Relaxed structures: In0.1875Ga0.8125As/In0.3125Ga0.6875As0.375P0.625 on In0.375Al0.625As(001)

Each layer is strained to the substrate's lattice, and an alloy is one quasirandom cell.

Bulk In0.1875Ga0.8125As, strained in its (001) plane (In0.1875Ga0.8125As), relaxed in r2SCAN+rVV10:
{"group": "Pmm2", "cell": {"a": 8.235, "b": 8.235, "c": 11.3}, "sites": [["As", "2e", 0.2518, 0, 0.1852], ["As", "2e", 0.2626, 0, 0.6926], ["As", "2f", 0.261, 0.5, 0.6948], ["As", "2f", 0.2627, 0.5, 0.1923], ["As", "2g", 0, 0.239, 0.9304], ["As", "2g", 0, 0.2501, 0.4223], ["As", "2h", 0.5, 0.2484, 0.4397], ["As", "2h", 0.5, 0.25, 0.942], ["Ga", "1a", 0, 0, 0.0615], ["Ga", "1c", 0.5, 0, 0.0629], ["Ga", "1c", 0.5, 0, 0.563], ["Ga", "1d", 0.5, 0.5, 0.0633], ["Ga", "1d", 0.5, 0.5, 0.5635], ["Ga", "4i", 0.2561, 0.2481, 0.8149], ["Ga", "4i", 0.2562, 0.2481, 0.3101], ["In", "1a", 0, 0, 0.5622], ["In", "1b", 0, 0.5, 0.0623], ["In", "1b", 0, 0.5, 0.5624]]}

Bulk In0.3125Ga0.6875As0.375P0.625, strained in its (001) plane (6 As, 11 Ga, 5 In and 10 P atoms), relaxed in r2SCAN+rVV10:
32
Lattice="8.235 0 0 0 8.235 0 0 0 10.9786" pbc="T T T"
Ga 8.151 4.122 0.628
Ga 8.15 8.232 0.626
Ga 4.193 4.175 0.674
Ga 4.197 8.179 0.67
As 2.047 0.072 1.895
As 2.057 4.043 1.923
P 6.173 4.145 2.028
P 6.187 8.209 2.008
Ga 2.077 2.04 3.341
Ga 6.165 2.044 3.295
Ga 6.209 6.193 3.331
In 2.031 6.191 3.402
As 4.13 1.964 4.746
As 8.229 2.059 4.66
P 8.108 6.177 4.712
As 4.242 6.268 4.797
In 8.19 4.162 6.216
In 8.199 8.193 6.216
In 4.155 4.115 6.257
Ga 4.166 8.226 6.265
P 2.147 8.124 7.575
P 6.1 0.002 7.683
P 2.043 4.231 7.661
P 6.188 4.117 7.766
In 2.026 2.04 8.972
Ga 6.203 2.045 8.966
Ga 2.074 6.194 9.003
Ga 6.165 6.19 9.002
P 8.112 2.046 10.349
P 4.134 6.178 10.318
P 8.22 6.194 10.295
As 4.23 2.06 10.377

A superlattice of the two layers (35 As, 38 Ga, 10 In and 13 P atoms), relaxed in r2SCAN:
96
Lattice="8.235 0 0 0 8.235 0 0 0 33.4199" pbc="T T T"
Ga 4.145 0.02 0.687
Ga 4.138 4.103 0.693
Ga 8.198 4.129 0.703
In 8.205 8.222 0.712
As 2.169 0 2.135
As 2.072 4.121 2.06
As 6.15 4.098 2.121
As 6.061 0.017 2.197
Ga 2.108 2.073 3.485
Ga 6.126 2.072 3.539
Ga 2.115 6.165 3.487
Ga 6.119 6.162 3.509
As 0.012 2.059 4.784
As 0.005 6.177 4.768
As 4.104 2.072 4.977
As 4.111 6.163 4.974
Ga 4.113 0 6.378
In 0.006 4.122 6.365
Ga 4.113 4.118 6.373
In 0.005 8.232 6.365
As 2.167 4.119 7.845
As 6.07 4.118 7.84
As 2.153 0 7.866
As 6.084 0.001 7.861
Ga 2.116 2.073 9.227
Ga 6.121 2.073 9.229
Ga 2.116 6.163 9.225
Ga 6.12 6.163 9.227
As 0.005 2.146 10.522
As 0.005 6.089 10.517
As 4.115 2.057 10.687
As 4.113 6.18 10.681
Ga 0.006 4.12 11.993
In 0.011 8.232 12.012
Ga 4.113 4.122 12.058
Ga 4.113 8.232 12.074
As 2.047 4.12 13.435
As 6.191 4.126 13.398
As 2.138 -0.001 13.533
As 6.102 8.227 13.495
Ga 6.167 2.084 14.798
Ga 6.175 6.153 14.831
Ga 2.075 2.084 14.866
Ga 2.065 6.154 14.87
As 4.16 2.087 16.213
As 8.202 2.072 16.189
As 4.141 6.15 16.238
As 8.218 6.164 16.236
Ga 4.19 0.011 17.569
Ga 8.168 0.024 17.568
Ga 4.188 4.107 17.623
Ga 8.169 4.094 17.617
As 2.06 0.084 18.846
P 6.182 0.005 18.928
As 2.07 4.028 18.908
P 6.169 4.114 18.983
Ga 2.081 2.032 20.321
Ga 6.167 2.038 20.271
Ga 6.2 6.199 20.259
In 2.041 6.197 20.358
As 8.229 2.056 21.635
As 4.135 1.96 21.725
P 8.102 6.179 21.654
As 4.25 6.273 21.758
In 4.156 4.12 23.229
In 8.186 4.169 23.184
Ga 4.168 8.224 23.24
In 8.196 8.185 23.183
P 2.145 8.122 24.545
P 2.042 4.234 24.639
P 6.187 4.119 24.747
P 6.101 8.233 24.657
Ga 6.2 2.038 25.948
In 2.027 2.035 25.954
Ga 2.074 6.2 25.983
Ga 6.163 6.194 25.986
P 8.109 2.035 27.333
P 4.133 6.189 27.305
P 8.219 6.203 27.275
As 4.231 2.048 27.373
Ga 8.147 4.124 28.568
Ga 4.195 4.18 28.626
Ga 8.147 8.228 28.611
Ga 4.195 8.175 28.672
As 2.048 4.049 29.849
As 2.035 0.066 29.907
P 6.18 4.153 29.97
P 6.194 8.197 30.023
Ga 2.064 2.08 31.3
Ga 6.17 2.078 31.253
Ga 6.224 6.152 31.342
In 2.006 6.151 31.385
As 8.221 2.153 32.642
As 4.13 2.067 32.684
P 8.117 6.074 32.769
As 4.22 6.172 32.782
